Relaxed point defects in KScO2 (P63/mmc)

Each is one defect in a periodic cell, named by the atoms that it adds and removes. Nearby atoms may have rearranged, and its site needn't be the most stable one. Unless it was free, the lattice is the bulk crystal's, which may come from another functional.

O in place of one Sc atom (K18O37Sc17, charge +1), loosely relaxed in r2SCAN:
72
Lattice="9.6323 0 0 4.8161 8.3418 0 0 0 12.2097" pbc="T T T"
Sc 4.796 2.792 0.033
Sc 9.646 5.55 0.025
O 4.99 8.219 0.648
O 1.349 0.58 1.095
O 4.755 0.926 1.074
O 3.192 3.72 1.081
O 9.658 3.693 1.099
O 6.393 3.76 1.078
O 8.055 6.477 1.076
O 11.264 6.473 1.1
O 4.967 6.855 1.116
O 7.814 1.052 1.196
K 8.031 4.607 3.046
K 9.657 7.425 3.046
K 3.163 1.848 3.067
K 9.586 1.835 3.067
K 6.328 1.909 3.111
K 11.239 4.632 3.057
K 4.798 4.68 3.066
K 12.831 7.467 3.074
K 6.516 7.359 3.189
O 1.606 0.923 5.011
O 4.799 0.935 5.02
O 8.017 0.934 5.018
O 3.226 3.698 5.005
O 6.406 3.718 5.02
O 9.636 3.694 5.006
O 4.821 6.489 5.013
O 8.045 6.477 5.028
O 11.249 6.491 5.008
Sc -0.001 0 6.122
Sc 3.218 0.003 6.122
Sc 6.422 0.006 6.106
Sc 1.608 2.773 6.102
Sc 4.814 2.782 6.113
Sc 8.023 2.778 6.106
Sc 3.218 5.562 6.1
Sc 6.424 5.553 6.122
Sc 9.64 5.555 6.067
O 3.206 1.851 7.199
O 6.422 1.854 7.195
O 9.633 1.853 7.177
O 4.816 4.64 7.198
O 8.03 4.623 7.162
O 11.248 4.628 7.16
O 6.424 7.413 7.182
O 9.643 7.417 7.161
O 12.843 7.413 7.178
K 4.817 0.921 9.145
K 3.224 3.701 9.128
K 6.425 3.712 9.143
K 9.632 3.749 9.085
K 8.115 6.437 9.058
K 11.203 6.462 9.082
K 1.557 0.888 9.21
K 8.068 0.901 9.213
K 4.822 6.554 9.212
O 9.623 2.079 11.043
O 6.692 7.26 10.967
O 12.627 7.305 11.045
O 6.405 1.864 11.126
O 8.056 4.635 11.123
O 11.244 4.629 11.112
O 9.654 7.39 11.126
O 3.161 1.834 11.172
O 4.811 4.695 11.171
Sc 11.166 2.823 12.107
Sc 6.53 5.571 12.08
Sc 12.771 5.588 12.121
Sc 8.073 8.238 12.082
Sc 8.059 2.76 12.168
Sc 11.27 8.336 12.176

O in place of one Sc atom (K18O37Sc17, charge -1), loosely relaxed in r2SCAN:
72
Lattice="9.6323 0 0 4.8161 8.3418 0 0 0 12.2097" pbc="T T T"
Sc 3.21 0.073 0.109
Sc 6.472 0.064 0.095
Sc 3.276 5.486 0.11
Sc 6.357 5.489 0.114
O 4.827 0.899 1.096
O 3.232 3.664 1.086
O 6.409 3.667 1.09
O 9.637 3.744 1.118
O 7.993 6.519 1.075
O 11.273 6.516 1.08
O 1.822 1.049 1.171
O 7.83 1.05 1.17
O 4.816 6.174 1.242
K 9.636 1.8 2.944
K 8.014 4.626 3.032
K 11.254 4.624 3.031
K 6.355 7.449 2.952
K 12.909 7.446 2.957
K 3.258 1.875 3.095
K 6.382 1.871 3.09
K 4.817 4.527 3.119
K 9.634 7.4 3.053
O 1.605 0.928 5.026
O 4.814 0.913 5.047
O 8.026 0.928 5.026
O 3.204 3.694 5.045
O 6.427 3.694 5.044
O 9.631 3.705 5.012
O 4.815 6.484 5.019
O 8.02 6.49 5.006
O 11.24 6.489 5.006
Sc 9.632 0.002 6.086
Sc 4.816 2.767 6.145
Sc 8.033 2.779 6.109
Sc 11.23 2.778 6.11
Sc 6.426 5.555 6.083
Sc 9.629 5.562 6.091
Sc 12.836 5.555 6.08
Sc 8.018 8.338 6.11
Sc 11.244 8.339 6.109
O 3.201 1.842 7.207
O 6.432 1.843 7.207
O 9.632 1.865 7.189
O 4.815 4.608 7.175
O 8.021 4.655 7.182
O 11.242 4.654 7.179
O 6.413 7.409 7.186
O 9.63 7.399 7.196
O 12.844 7.411 7.181
K 4.791 6.361 9.03
K 9.632 3.867 9.138
K 1.53 0.941 9.209
K 4.82 0.924 9.181
K 8.108 0.941 9.207
K 3.169 3.685 9.198
K 6.461 3.691 9.195
K 7.985 6.537 9.178
K 11.259 6.531 9.168
O 9.642 2.215 10.988
O 6.089 7.284 11.028
O 13.103 7.287 11.039
O 3.21 1.806 11.099
O 6.439 1.81 11.095
O 4.818 4.555 11.118
O 7.987 4.72 11.133
O 11.277 4.721 11.129
O 9.634 7.431 11.119
O 4.816 8.06 11.162
Sc 8.093 2.732 12.201
Sc 11.188 2.727 12.206
Sc 4.828 2.77 12.206
Sc 9.636 5.582 12.17

O in place of one Sc atom (K18O37Sc17, charge -3), loosely relaxed in r2SCAN:
72
Lattice="9.6323 0 0 4.8161 8.3418 0 0 0 12.2097" pbc="T T T"
Sc 4.812 2.826 0.026
O 4.9 7.062 0.549
O 4.815 0.984 1.073
O 3.213 3.709 1.063
O 6.425 3.73 1.06
O 9.635 3.755 1.13
O 8.009 6.521 1.129
O 11.25 6.533 1.125
O 1.823 1.096 1.168
O 7.81 1.095 1.171
O 4.734 5.973 1.534
K 9.634 1.808 2.893
K 6.334 7.481 2.903
K 12.872 7.503 2.944
K 3.247 1.875 3.033
K 6.379 1.883 3.031
K 7.988 4.642 2.98
K 11.292 4.649 2.972
K 9.62 7.465 2.977
K 4.82 4.377 3.189
O 1.6 0.933 5.016
O 8.028 0.937 5.022
O 4.815 0.953 5.043
O 9.632 3.705 4.991
O 4.812 6.479 5.021
O 8.012 6.504 4.989
O 11.246 6.505 4.992
O 3.206 3.699 5.073
O 6.426 3.699 5.073
Sc 9.631 5.568 6.036
Sc 3.2 0.009 6.09
Sc 6.427 0.012 6.096
Sc 9.633 0.004 6.098
Sc 8.034 2.782 6.102
Sc 11.229 2.781 6.099
Sc 6.419 5.576 6.105
Sc 12.844 5.576 6.107
Sc 4.816 2.777 6.173
O 8.039 4.647 7.144
O 11.223 4.648 7.143
O 9.631 7.421 7.125
O 3.203 1.854 7.204
O 6.429 1.854 7.207
O 9.633 1.859 7.172
O 4.815 4.656 7.207
O 6.425 7.423 7.168
O 12.838 7.423 7.17
K 8.127 6.46 9.116
K 11.147 6.464 9.121
K 4.816 0.906 9.213
K 3.189 3.765 9.209
K 6.444 3.764 9.208
K 9.634 3.795 9.153
K 1.55 0.935 9.265
K 8.087 0.931 9.27
K 4.818 6.621 9.3
O 6.729 7.334 10.916
O 12.543 7.337 10.935
O 3.22 1.9 11.049
O 6.416 1.9 11.049
O 9.632 2.136 11.005
O 4.815 4.693 11.089
O 8.036 4.697 11.115
O 11.237 4.7 11.122
O 9.633 7.431 11.133
Sc 3.132 0.041 12.175
Sc 6.487 0.049 12.18
Sc 8.062 2.745 12.2
Sc 11.207 2.748 12.2
Sc 9.637 5.605 12.175
Sc 6.419 5.671 12.171
Sc 12.857 5.69 12.169

O in place of one Sc atom (K18O37Sc17, charge -5), loosely relaxed in r2SCAN:
72
Lattice="9.6323 0 0 4.8161 8.3418 0 0 0 12.2097" pbc="T T T"
Sc 8.045 2.775 0
Sc 11.221 2.772 0.002
Sc 4.819 2.862 0.028
Sc 6.257 5.822 0.002
O 4.816 0.991 1.116
O 3.207 3.685 1.093
O 6.426 3.688 1.092
O 8.009 6.57 1.148
O 11.261 6.569 1.143
O 1.785 1.089 1.182
O 7.845 1.09 1.18
O 9.634 3.771 1.171
O 4.824 6.031 1.65
K 9.631 1.815 2.875
K 7.934 4.676 2.922
K 11.331 4.676 2.924
K 6.359 7.482 2.924
K 9.635 7.454 2.949
K 12.911 7.482 2.918
K 3.233 1.845 3.01
K 6.4 1.847 3.007
K 4.816 4.288 3.12
O 1.601 0.919 5.036
O 4.817 0.936 5.048
O 8.032 0.92 5.035
O 9.633 3.692 4.984
O 8.017 6.487 5.001
O 11.248 6.487 4.999
O 3.201 3.68 5.083
O 6.433 3.681 5.083
O 4.817 6.468 5.061
Sc 9.634 5.547 6.021
Sc 1.599 2.764 6.098
Sc 8.036 2.765 6.097
Sc 3.216 5.557 6.1
Sc 6.418 5.557 6.101
Sc 4.816 8.328 6.109
Sc 8.019 8.334 6.105
Sc 11.247 8.333 6.103
Sc 4.817 2.762 6.17
O 8.048 4.622 7.129
O 11.219 4.622 7.128
O 9.633 7.406 7.115
O 3.207 1.836 7.203
O 6.429 1.837 7.202
O 9.634 1.848 7.17
O 4.817 4.631 7.198
O 6.434 7.405 7.167
O 12.833 7.405 7.165
K 8.172 6.392 9.112
K 11.087 6.385 9.109
K 9.634 3.766 9.187
K 1.533 0.938 9.32
K 4.821 0.863 9.288
K 8.098 0.948 9.311
K 3.175 3.751 9.254
K 6.458 3.757 9.254
K 4.813 6.603 9.311
O 6.975 7.436 10.803
O 12.281 7.449 10.784
O 9.633 2.162 11.02
O 4.817 4.51 11.025
O 3.211 1.919 11.061
O 6.421 1.923 11.062
O 8.061 4.686 11.11
O 11.209 4.689 11.112
O 9.632 7.421 11.176
O 4.807 6.976 11.692
Sc 3.168 0.052 12.175
Sc 6.468 0.053 12.168
Sc 9.63 5.61 12.17
Sc 3.367 5.812 12.208

O in place of one Sc atom (K18O37Sc17, charge -2, atomic moments summing to 0.9 μB), loosely relaxed in r2SCAN:
72
Lattice="9.6323 0 0 4.8161 8.3418 0 0 0 12.2097" pbc="T T T"
Sc 8.065 2.704 0.009
Sc 11.203 2.731 0.016
Sc 4.803 2.781 0.011
Sc 12.858 5.608 0.014
Sc 11.319 8.337 0.008
Sc 3.229 0.072 0.116
Sc 6.364 5.5 0.115
O 4.817 0.938 1.103
O 3.223 3.695 1.073
O 6.407 3.692 1.103
O 9.617 3.713 1.138
O 7.998 6.501 1.125
O 11.216 6.491 1.138
O 7.818 1.043 1.176
O 1.832 1.054 1.206
O 4.815 6.216 1.202
K 9.626 1.783 2.935
K 12.896 7.444 2.937
K 6.344 7.451 2.947
K 8.012 4.622 3.033
K 11.257 4.617 3.008
K 9.63 7.426 3.036
K 3.267 1.897 3.085
K 6.373 1.875 3.07
K 4.802 4.556 3.083
O 1.601 0.925 5.025
O 8.021 0.924 5.03
O 6.416 3.702 5.05
O 9.628 3.697 5.005
O 4.811 6.482 5.025
O 8.012 6.49 5.004
O 11.238 6.487 5.008
O 4.813 0.927 5.051
O 3.211 3.703 5.05
Sc 8.026 2.771 6.113
Sc 11.23 2.778 6.096
Sc 6.414 5.562 6.1
Sc 9.627 5.557 6.068
Sc 12.836 5.562 6.097
Sc 8.017 8.339 6.098
Sc 11.241 8.34 6.111
Sc 14.442 8.339 6.097
Sc 4.817 2.776 6.15
O 3.208 1.85 7.2
O 6.43 1.844 7.209
O 9.632 1.857 7.18
O 4.813 4.633 7.2
O 8.026 4.643 7.168
O 11.228 4.634 7.164
O 6.415 7.414 7.192
O 9.619 7.404 7.166
O 12.834 7.406 7.181
K 8.045 6.471 9.133
K 4.84 0.895 9.206
K 1.602 0.986 9.168
K 3.18 3.721 9.211
K 6.453 3.695 9.205
K 9.614 3.795 9.15
K 4.758 6.457 9.17
K 11.144 6.451 9.151
K 8.139 0.857 9.306
O 9.639 2.148 11.01
O 12.581 7.254 11.01
O 6.526 7.358 10.996
O 3.223 1.839 11.098
O 6.418 1.85 11.091
O 4.828 4.625 11.099
O 11.215 4.64 11.138
O 7.992 4.685 11.136
O 9.564 7.409 11.14
O 5.284 8.065 11.122
Sc 9.621 5.56 12.187

O in place of one Sc atom (K18O37Sc17, charge -4, atomic moments summing to 0.9 μB), loosely relaxed in r2SCAN:
72
Lattice="9.6323 0 0 4.8161 8.3418 0 0 0 12.2097" pbc="T T T"
Sc 4.821 2.839 0.019
Sc 12.934 5.739 0.015
Sc 6.316 5.753 0.018
O 4.792 7.151 0.042
O 4.816 0.986 1.078
O 3.205 3.702 1.058
O 6.431 3.697 1.056
O 9.633 3.758 1.135
O 8.009 6.549 1.13
O 11.261 6.547 1.129
O 1.809 1.09 1.159
O 7.821 1.093 1.158
O 4.839 5.924 1.608
K 9.631 1.811 2.87
K 7.95 4.656 2.944
K 11.308 4.655 2.948
K 6.347 7.483 2.911
K 12.936 7.479 2.897
K 3.235 1.849 3.014
K 6.397 1.849 3.015
K 9.637 7.457 2.957
K 4.814 4.27 3.174
O 1.6 0.922 5.021
O 4.815 0.944 5.037
O 8.032 0.922 5.02
O 9.632 3.692 4.977
O 4.817 6.464 5.038
O 8.015 6.493 4.986
O 11.25 6.492 4.986
O 3.2 3.682 5.081
O 6.433 3.683 5.08
Sc 9.631 5.552 6.019
Sc 8.036 2.771 6.093
Sc 11.23 2.769 6.094
Sc 3.216 5.562 6.102
Sc 6.418 5.562 6.103
Sc 4.817 8.328 6.1
Sc 8.018 8.337 6.089
Sc 11.247 8.337 6.086
Sc 4.818 2.765 6.174
O 8.047 4.632 7.132
O 11.219 4.631 7.13
O 9.632 7.41 7.108
O 3.205 1.84 7.201
O 6.431 1.841 7.2
O 9.633 1.847 7.166
O 4.817 4.642 7.203
O 6.43 7.41 7.167
O 12.835 7.41 7.165
K 8.153 6.424 9.102
K 11.105 6.419 9.097
K 4.819 0.887 9.226
K 3.187 3.778 9.225
K 6.447 3.78 9.227
K 9.633 3.778 9.157
K 1.557 0.942 9.266
K 8.079 0.946 9.263
K 4.815 6.665 9.4
O 12.427 7.361 10.839
O 6.83 7.359 10.855
O 3.221 1.907 11.036
O 6.413 1.907 11.034
O 9.634 2.133 10.996
O 4.814 4.639 11.067
O 8.052 4.686 11.11
O 11.216 4.686 11.112
O 9.633 7.431 11.134
Sc 3.149 0.044 12.159
Sc 6.49 0.042 12.155
Sc 8.053 2.76 12.188
Sc 11.211 2.759 12.188
Sc 9.628 5.601 12.154

K in place of one O atom (K19O35Sc18, charge +1), relaxed in r2SCAN:
72
Lattice="9.6323 0 0 4.8161 8.3418 0 0 0 12.2097" pbc="T T T"
Sc 4.804 2.777 0.005
Sc 8 2.775 0.007
Sc 12.826 5.561 0.002
Sc 6.376 5.541 0.062
Sc 9.607 5.583 0.064
Sc 8.034 8.316 0.082
O 1.584 0.933 1.061
O 4.81 0.901 1.079
O 8.011 0.921 1.051
O 3.192 3.704 1.071
O 6.405 3.663 1.113
O 9.623 3.693 1.06
O 4.762 6.501 1.11
O 8.034 6.498 1.144
O 11.206 6.501 1.072
K 3.224 1.829 2.996
K 6.397 1.824 3.039
K 9.587 1.826 2.994
K 4.801 4.63 3.024
K 8.005 4.623 3.046
K 11.224 4.657 2.99
K 12.803 7.405 3.038
K 6.394 7.405 3.05
K 9.627 7.406 3.084
O 3.225 3.715 4.927
O 9.612 3.699 4.948
O 1.584 0.916 4.959
O 4.792 0.906 5.014
O 7.995 0.904 5.001
O 6.374 3.7 4.976
O 4.782 6.451 4.98
O 8.003 6.475 5.016
O 11.208 6.467 5.02
Sc 1.64 2.812 5.797
Sc 7.968 2.776 6.025
Sc 14.416 8.288 6.026
Sc 4.81 2.764 6.08
Sc 6.395 5.545 6.069
Sc 9.611 5.545 6.088
Sc 12.827 5.559 6.087
Sc 8.008 8.331 6.087
Sc 11.216 8.326 6.091
O 3.186 1.848 7.15
O 6.392 1.844 7.156
O 4.805 4.629 7.167
O 8.004 4.604 7.156
O 11.209 4.581 7.156
O 6.39 7.417 7.171
O 9.588 7.387 7.211
O 12.815 7.386 7.164
K 10.702 2.377 8.419
K 4.927 0.94 9.127
K 6.403 3.672 9.139
K 7.92 6.361 9.061
K 4.784 6.513 9.144
K 11.266 6.527 9.135
K 7.995 0.897 9.167
K 3.352 3.802 9.19
K 2.166 0.397 9.437
K 9.422 4.254 9.429
O 9.658 1.87 11.014
O 3.232 1.863 11.128
O 6.412 1.852 11.118
O 4.813 4.637 11.149
O 11.236 4.652 11.118
O 9.564 7.392 11.085
O 12.825 7.411 11.114
O 7.934 4.655 11.224
O 6.384 7.328 11.229
Sc 11.232 2.78 12.174
Sc 11.227 8.34 12.19
Sc 14.429 8.329 12.206

K in place of one O atom (K19O35Sc18, charge +3), loosely relaxed in r2SCAN:
72
Lattice="9.6323 0 0 4.8161 8.3418 0 0 0 12.2097" pbc="T T T"
Sc 1.619 2.786 0.006
Sc 4.821 2.785 0.013
Sc 8.018 2.786 0.006
Sc 3.218 5.557 0.012
Sc 6.419 5.555 0.013
Sc 9.635 5.581 0.042
Sc 4.818 8.329 0.004
Sc 8.051 8.328 0.042
Sc 11.221 8.328 0.04
O 1.597 0.933 1.069
O 4.82 0.909 1.116
O 8.042 0.933 1.071
O 3.197 3.696 1.097
O 6.444 3.695 1.099
O 9.635 3.692 1.071
O 4.819 6.509 1.096
O 8.043 6.493 1.117
O 11.228 6.495 1.116
K 3.23 1.825 2.994
K 6.407 1.826 2.995
K 9.636 1.855 2.988
K 4.821 4.634 2.972
K 8.043 4.658 2.997
K 11.228 4.658 2.994
K 6.453 7.412 2.995
K 12.816 7.411 2.995
K 9.635 7.412 3.088
O 3.302 3.757 4.938
O 6.337 3.757 4.944
O 4.819 6.383 4.942
O 4.818 0.939 5.086
O 1.533 0.973 5.096
O 8.101 0.968 5.093
O 9.638 3.619 5.097
O 8.022 6.483 5.086
O 11.249 6.48 5.087
Sc 1.833 2.911 5.834
Sc 7.811 2.908 5.833
Sc 4.819 8.086 5.827
Sc 4.815 2.774 6.149
Sc 9.635 5.561 6.131
Sc 12.839 5.56 6.149
Sc 8.033 8.34 6.13
Sc 11.237 8.339 6.127
Sc 6.433 5.564 6.151
O 3.128 1.905 7.159
O 6.509 1.904 7.155
O 8.026 4.538 7.158
O 11.245 4.536 7.159
O 4.82 4.634 7.183
O 9.635 7.414 7.219
O 6.339 7.461 7.155
O 12.932 7.462 7.153
K 9.635 1.841 7.593
K 4.819 0.953 9.188
K 3.224 3.71 9.202
K 6.414 3.711 9.201
K 4.819 6.473 9.2
K 8.005 6.468 9.19
K 11.265 6.468 9.189
K 1.842 0.789 9.385
K 7.798 0.791 9.382
K 9.635 3.969 9.38
O 9.635 1.851 10.972
O 4.818 4.632 11.146
O 9.635 7.412 11.113
O 3.239 1.854 11.153
O 6.4 1.854 11.151
O 8.016 4.652 11.151
O 11.253 4.653 11.15
O 6.435 7.389 11.153
O 12.835 7.39 11.15

K in place of one O atom (K19O35Sc18, charge +2, atomic moments summing to 0.7 μB), relaxed in r2SCAN:
72
Lattice="9.6323 0 0 4.8161 8.3418 0 0 0 12.2097" pbc="T T T"
Sc 4.82 2.781 0.008
Sc 6.399 5.545 0.049
Sc 3.214 5.561 0.006
Sc 9.626 5.588 0.071
Sc 8.054 8.318 0.082
O 8.036 0.929 1.043
O 1.592 0.936 1.059
O 4.827 0.9 1.091
O 3.208 3.704 1.085
O 6.434 3.67 1.105
O 9.635 3.688 1.057
O 4.791 6.51 1.105
O 8.046 6.496 1.147
O 11.222 6.506 1.087
K 3.229 1.822 2.977
K 6.394 1.823 3.013
K 9.596 1.831 2.977
K 4.834 4.64 3.002
K 8.026 4.629 3.035
K 11.223 4.662 2.972
K 6.415 7.415 3.036
K 12.805 7.4 3.01
K 9.63 7.409 3.089
O 3.264 3.741 4.897
O 1.545 0.942 5.014
O 4.773 0.916 5.043
O 7.985 0.903 4.991
O 6.368 3.713 4.987
O 9.614 3.655 5.006
O 4.79 6.441 4.986
O 11.206 6.455 5.046
O 7.991 6.471 5.058
Sc 1.755 2.875 5.748
Sc 4.755 8.221 5.947
Sc 7.896 2.79 5.951
Sc 4.816 2.763 6.11
Sc 6.401 5.55 6.116
Sc 9.606 5.539 6.108
Sc 12.827 5.571 6.112
Sc 7.995 8.333 6.109
Sc 11.195 8.318 6.096
O 3.123 1.89 7.139
O 11.218 4.529 7.141
O 6.4 1.851 7.156
O 4.796 4.625 7.175
O 8.022 4.552 7.18
O 9.587 7.39 7.215
O 12.828 7.398 7.159
O 6.344 7.465 7.186
K 10.342 2.205 8.116
K 7.944 6.415 9.131
K 4.892 0.947 9.154
K 7.939 0.869 9.219
K 3.244 3.726 9.188
K 6.397 3.691 9.175
K 4.793 6.477 9.177
K 11.28 6.521 9.158
K 2.074 0.544 9.472
K 9.531 4.223 9.456
O 9.69 1.873 10.952
O 6.424 1.85 11.117
O 4.818 4.633 11.146
O 11.261 4.665 11.149
O 9.594 7.396 11.096
O 12.839 7.413 11.116
O 3.257 1.861 11.156
O 7.965 4.661 11.204
O 6.415 7.338 11.21
Sc 1.62 2.785 12.186
Sc 8.013 2.782 12.208
Sc 4.815 8.325 12.204
Sc 11.238 8.339 12.202

K in place of one Sc atom (K19O36Sc17, charge -2), relaxed in r2SCAN:
72
Lattice="9.6323 0 0 4.8161 8.3418 0 0 0 12.2097" pbc="T T T"
K 0 -0.001 0
Sc 1.601 2.771 0.001
Sc 4.816 2.781 0.002
Sc 8.032 2.77 0
Sc 3.215 5.568 0
Sc 9.634 5.561 -0.001
Sc 8.02 8.34 -0.001
O 4.818 0.938 1.074
O 3.223 3.698 1.074
O 6.413 3.698 1.076
O 9.634 3.716 1.137
O 8.038 6.482 1.137
O 11.233 6.482 1.138
O 1.861 1.07 1.208
O 7.773 1.072 1.208
O 4.818 6.192 1.206
K 9.634 1.823 2.985
K 8.003 4.617 3.018
K 11.265 4.616 3.018
K 6.398 7.426 2.986
K 9.634 7.443 3.017
K 12.868 7.426 2.989
K 3.282 1.892 3.067
K 6.351 1.892 3.067
K 4.817 4.551 3.066
O 1.608 0.925 5.024
O 8.029 0.925 5.024
O 9.634 3.695 5.005
O 4.818 6.484 5.025
O 8.021 6.491 5.005
O 11.246 6.49 5.006
O 4.817 0.93 5.054
O 3.217 3.702 5.053
O 6.418 3.703 5.053
Sc 1.605 2.774 6.106
Sc 4.818 2.779 6.144
Sc 8.031 2.775 6.104
Sc 3.215 5.563 6.104
Sc 6.422 5.564 6.105
Sc 9.633 5.558 6.065
Sc 4.819 8.34 6.104
Sc 8.023 8.34 6.105
Sc 11.245 8.341 6.104
O 3.206 1.848 7.205
O 6.432 1.847 7.205
O 9.634 1.853 7.185
O 4.819 4.642 7.204
O 8.034 4.635 7.157
O 11.235 4.636 7.155
O 6.425 7.412 7.185
O 9.635 7.408 7.155
O 12.845 7.412 7.184
K 9.634 3.788 9.142
K 8.1 6.446 9.142
K 11.169 6.446 9.142
K 1.584 0.912 9.221
K 4.819 0.895 9.192
K 8.055 0.911 9.224
K 3.187 3.722 9.191
K 6.45 3.72 9.191
K 4.819 6.515 9.223
O 9.634 2.146 11.002
O 6.677 7.266 11.003
O 12.591 7.266 11.001
O 3.22 1.857 11.073
O 6.415 1.856 11.073
O 4.818 4.623 11.071
O 8.04 4.638 11.135
O 11.229 4.639 11.135
O 9.635 7.401 11.134
Sc 6.431 0 12.208
Sc 6.418 5.564 12.208

K in place of one Sc atom (K19O36Sc17, charge -1, atomic moments summing to 0.8 μB), relaxed in r2SCAN:
72
Lattice="9.6323 0 0 4.8161 8.3418 0 0 0 12.2097" pbc="T T T"
Sc 6.405 0.006 0.014
Sc 8.023 2.786 0
Sc 3.208 5.54 0.014
Sc 9.636 5.561 0.008
O 4.808 0.934 1.08
O 3.216 3.693 1.08
O 6.411 3.7 1.074
O 9.637 3.716 1.12
O 8.038 6.484 1.12
O 11.239 6.486 1.125
O 1.848 1.064 1.186
O 7.783 1.072 1.198
O 4.822 6.199 1.197
K 9.631 1.835 3.011
K 8.008 4.62 3.031
K 11.257 4.622 3.033
K 6.408 7.419 3.012
K 9.634 7.433 3.033
K 12.862 7.424 3.014
K 3.272 1.886 3.088
K 6.357 1.888 3.083
K 4.815 4.557 3.085
O 1.607 0.925 5.02
O 4.817 0.931 5.048
O 8.028 0.927 5.021
O 3.217 3.702 5.048
O 6.418 3.702 5.047
O 9.634 3.695 5.003
O 4.819 6.484 5.021
O 8.02 6.49 5.004
O 11.247 6.49 5.005
Sc 6.427 0 6.104
Sc 1.605 2.776 6.107
Sc 4.819 2.779 6.145
Sc 8.03 2.777 6.105
Sc 3.216 5.562 6.104
Sc 6.422 5.561 6.106
Sc 9.633 5.558 6.066
Sc 4.818 8.34 6.105
Sc 8.025 8.34 6.106
O 3.206 1.848 7.206
O 6.432 1.848 7.207
O 9.634 1.854 7.189
O 4.819 4.641 7.207
O 8.034 4.636 7.163
O 11.235 4.636 7.162
O 6.425 7.411 7.189
O 9.635 7.407 7.161
O 12.845 7.413 7.189
K 9.636 3.782 9.124
K 8.095 6.451 9.125
K 11.18 6.452 9.121
K 1.59 0.914 9.195
K 4.818 0.905 9.176
K 8.044 0.918 9.197
K 3.195 3.717 9.176
K 6.444 3.718 9.179
K 4.821 6.503 9.197
O 9.63 2.139 11.01
O 6.669 7.266 11.01
O 12.604 7.274 11.021
O 3.213 1.852 11.085
O 6.414 1.853 11.089
O 4.814 4.624 11.089
O 8.042 4.639 11.135
O 11.235 4.645 11.128
O 9.644 7.404 11.128
Sc 4.816 2.779 12.201
Sc 11.242 2.798 12.195
Sc 6.429 5.55 12.208
K 4.817 8.34 12.208
Sc 8.048 8.332 12.194

Sc in place of one O atom (K18O35Sc19, charge +1, atomic moments summing to 1.9 μB), loosely relaxed in r2SCAN:
72
Lattice="9.6323 0 0 4.8161 8.3418 0 0 0 12.2097" pbc="T T T"
Sc 4.822 2.798 0.019
Sc 8.017 2.787 0.005
Sc 6.41 5.548 0.017
Sc 11.23 2.822 0.076
Sc 8.056 8.326 0.105
Sc 14.409 8.329 0.075
O 1.597 0.933 1.125
O 4.821 0.92 1.117
O 8.004 0.923 1.104
O 3.198 3.734 1.111
O 6.424 3.706 1.093
O 9.625 3.731 1.105
O 4.788 6.487 1.11
O 8.035 6.487 1.116
O 11.219 6.499 1.055
K 3.204 1.864 3.026
K 6.392 1.874 3.027
K 9.597 1.875 3.024
K 4.837 4.621 3.001
K 7.993 4.645 3.027
K 11.229 4.7 2.991
K 6.409 7.413 3.025
K 9.649 7.402 3.019
K 12.782 7.394 2.991
O 7.941 0.964 4.947
O 3.283 3.759 4.917
O 9.558 3.767 4.946
O 4.8 6.393 4.906
O 4.8 0.937 4.974
O 6.4 3.711 5.005
O 8.006 6.492 4.973
O 11.207 6.506 4.992
O 1.568 0.951 5.116
Sc 11.23 3.029 5.808
Sc 14.236 8.218 5.804
Sc 8.121 8.287 5.936
Sc 6.387 0.008 6.087
Sc 4.816 2.812 6.087
Sc 7.961 2.819 6.072
Sc 6.394 5.546 6.088
Sc 9.605 5.589 6.087
Sc 12.829 5.57 6.063
O 11.223 4.676 7.113
O 12.803 7.408 7.115
O 3.234 1.917 7.19
O 6.399 1.86 7.162
O 4.793 4.646 7.166
O 8.007 4.651 7.159
O 6.365 7.359 7.174
O 9.599 7.434 7.163
Sc 1.405 1.043 7.424
K 11.22 6.502 9.146
K 7.964 0.918 9.184
K 4.816 0.951 9.165
K 3.183 3.741 9.157
K 6.408 3.713 9.161
K 9.611 3.778 9.185
K 4.775 6.5 9.156
K 8.001 6.479 9.161
K 1.716 0.871 9.78
O 6.409 1.865 11.136
O 4.807 4.639 11.131
O 8.01 4.639 11.135
O 11.228 4.635 11.131
O 9.599 7.433 11.12
O 12.837 7.423 11.13
O 3.252 1.892 11.226
O 9.614 1.865 11.196
O 6.409 7.362 11.222
Sc 6.41 0.008 12.2
Sc 9.619 5.568 12.2
Sc 12.833 5.567 12.201

Sc in place of one O atom (K18O35Sc19, charge +3), relaxed in r2SCAN:
72
Lattice="9.6323 0 0 4.8161 8.3418 0 0 0 12.2097" pbc="T T T"
Sc 6.402 0.012 0.004
Sc 4.808 2.798 0.026
Sc 7.998 2.796 0.024
Sc 6.402 5.558 0.025
Sc 9.611 5.571 0.004
Sc 12.825 5.571 0.005
Sc 11.218 2.826 0.09
Sc 8.038 8.334 0.092
Sc 14.399 8.336 0.089
O 1.587 0.937 1.143
O 4.806 0.928 1.123
O 7.998 0.93 1.122
O 3.188 3.731 1.122
O 6.405 3.716 1.108
O 9.615 3.731 1.122
O 4.785 6.494 1.122
O 8.02 6.494 1.123
O 11.216 6.5 1.067
K 3.201 1.873 2.997
K 6.397 1.875 3
K 9.6 1.873 3.001
K 4.814 4.632 2.997
K 7.996 4.639 3.001
K 11.218 4.707 2.968
K 6.4 7.408 2.996
K 9.661 7.396 2.97
K 12.768 7.394 2.964
O 4.826 0.95 4.981
O 7.972 0.952 4.987
O 3.235 3.748 4.97
O 6.403 3.713 5.037
O 9.583 3.74 4.992
O 4.787 6.444 4.964
O 8.01 6.467 4.983
O 11.21 6.503 5.042
O 1.53 0.968 5.299
Sc 14.175 8.186 5.843
Sc 11.236 3.095 5.852
Sc 8.269 8.204 5.867
Sc 6.407 0.01 6.108
Sc 4.842 2.823 6.116
Sc 7.931 2.836 6.072
Sc 6.397 5.518 6.118
Sc 9.615 5.568 6.108
Sc 12.822 5.574 6.103
O 11.219 4.66 7.14
O 9.6 7.434 7.147
O 12.816 7.422 7.138
O 6.415 1.871 7.156
O 4.796 4.644 7.157
O 8.005 4.631 7.154
Sc 1.606 0.921 7.295
O 3.233 1.92 7.262
O 6.369 7.354 7.258
K 4.825 0.944 9.233
K 7.976 0.931 9.239
K 6.398 3.718 9.217
K 3.194 3.754 9.231
K 9.604 3.754 9.239
K 4.768 6.477 9.233
K 8.016 6.47 9.233
K 11.214 6.505 9.211
K 1.604 0.93 9.759
O 6.402 1.868 11.146
O 4.799 4.642 11.147
O 8.003 4.642 11.145
O 11.217 4.635 11.139
O 9.599 7.433 11.136
O 12.831 7.431 11.14
O 3.219 1.882 11.205
O 9.592 1.876 11.2
O 6.4 7.393 11.204
